Relaxed structures from a DFT study of these cases:
- solid Mo(C16H20)(Me)2 (C16H20 has SMILES CC(C)(c1ccc[cH-]1)C(C)(C)c1ccc[cH-]1); molecular crystal, 4 formula units per primitive cell, hypothetical packing copied from the W analogue
- gaseous Mo(C16H20)(Me)2 (C16H20 has SMILES CC(C)(c1ccc[cH-]1)C(C)(C)c1ccc[cH-]1); 4 formula units per primitive cell, hypothetical packing copied from the W analogue

They can include metastable forms, forms that only their symmetry keeps from distorting, and reference structures, such as a clean host or a free molecule. Many lattices were held, and may come from another functional.

The crystal (MoC18H26), relaxed in rev-vdW-DF2 with the lattice free:
{"group": "P2_1/c", "cell": {"a": 9.283, "b": 13.122, "c": 12.63, "beta": 104.85}, "sites": [["C", "4e", 0.0422, 0.6668, 0.6094], ["C", "4e", 0.0463, 0.1703, 0.8028], ["C", "4e", 0.0701, 0.6796, 0.8082], ["C", "4e", 0.0893, 0.522, 0.3519], ["C", "4e", 0.1453, 0.235, 0.3206], ["C", "4e", 0.1515, 0.0739, 0.8091], ["C", "4e", 0.161, 0.1626, 0.4094], ["C", "4e", 0.1745, 0.0455, 0.6962], ["C", "4e", 0.2325, 0.1974, 0.2487], ["C", "4e", 0.2571, 0.0829, 0.3909], ["C", "4e", 0.2991, 0.1041, 0.2929], ["C", "4e", 0.3017, 0.1001, 0.8875], ["C", "4e", 0.3303, 0.1158, 0.0046], ["C", "4e", 0.4063, 0.6728, 0.1098], ["C", "4e", 0.4433, 0.1066, 0.8598], ["C", "4e", 0.4452, 0.6259, 0.5411], ["C", "4e", 0.486, 0.1309, 0.0467], ["C", "4e", 0.4867, 0.1591, 0.5773], ["H", "4e", 0.0193, 0.6931, 0.8767], ["H", "4e", 0.0214, 0.042, 0.2004], ["H", "4e", 0.029, 0.159, 0.9745], ["H", "4e", 0.0689, 0.0196, 0.6409], ["H", "4e", 0.0809, 0.5132, 0.4367], ["H", "4e", 0.1023, 0.1635, 0.4736], ["H", "4e", 0.1081, 0.7372, 0.613], ["H", "4e", 0.1213, 0.6026, 0.6252], ["H", "4e", 0.139, 0.6102, 0.826], ["H", "4e", 0.1451, 0.7441, 0.8054], ["H", "4e", 0.1641, 0.5869, 0.3502], ["H", "4e", 0.2184, 0.1086, 0.6565], ["H", "4e", 0.2433, 0.2323, 0.173], ["H", "4e", 0.2495, 0.1108, 0.0534], ["H", "4e", 0.2541, 0.5182, 0.205], ["H", "4e", 0.293, 0.0173, 0.4437], ["H", "4e", 0.3083, 0.694, 0.0437], ["H", "4e", 0.3271, 0.6362, 0.5345], ["H", "4e", 0.3738, 0.0579, 0.2588], ["H", "4e", 0.3883, 0.6989, 0.1886], ["H", "4e", 0.3949, 0.6796, 0.8919], ["H", "4e", 0.4122, 0.589, 0.11], ["H", "4e", 0.4291, 0.1796, 0.6403], ["H", "4e", 0.4578, 0.646, 0.368], ["H", "4e", 0.4636, 0.0948, 0.7797], ["H", "4e", 0.4817, 0.0759, 0.5664], ["Mo", "4e", 0.3834, 0.2396, 0.4188]]}

A free molecule (18 C, 26 H and 1 Mo atoms), relaxed in rev-vdW-DF2:
45
pbc="F F F"
H -1.763 -3.263 0.669
H -0.201 -3.492 -0.138
H -1.38 -2.343 -0.805
H -0.632 -2.814 2.854
H 0.867 -3.201 1.974
H 0.77 -1.713 2.936
H -1.197 -0.538 3.533
H -0.012 0.556 2.781
H -1.723 1.02 2.87
H -3.171 -1.369 0.472
H -3.46 -0.128 1.706
H -2.926 -1.754 2.197
H 1.459 3.445 -1.699
H 2.906 2.47 -1.479
H 2.069 3.139 -0.043
H 2.097 1.122 -3.351
H 0.572 0.253 -3.707
H 0.6 2.032 -3.499
H 3.64 0.827 -0.085
H 3.005 -0.59 -2.276
H -0.656 3.606 -1.059
H -1.572 1.828 -2.851
H 1.853 0.313 1.828
H 0.804 -2.049 -1.753
H -0.521 2.413 1.35
H -1.999 -0.501 -1.621
C -0.961 -2.741 0.129
C 0.199 -2.379 2.275
C -1.039 0.173 2.71
C -2.808 -0.972 1.429
C -0.324 -1.657 1.018
C -1.347 -0.489 1.354
C 1.922 2.696 -1.042
C 1.02 1.083 -3.136
C 2.799 0.146 -0.18
C 2.46 -0.596 -1.337
C -0.919 2.574 -0.85
C -1.409 1.639 -1.794
C 1.827 -0.097 0.823
C 1.266 -1.336 -1.076
C -0.804 1.93 0.42
C -1.598 0.391 -1.148
C 0.858 -1.03 0.28
C -1.228 0.556 0.245
Mo 0.654 0.84 -0.928
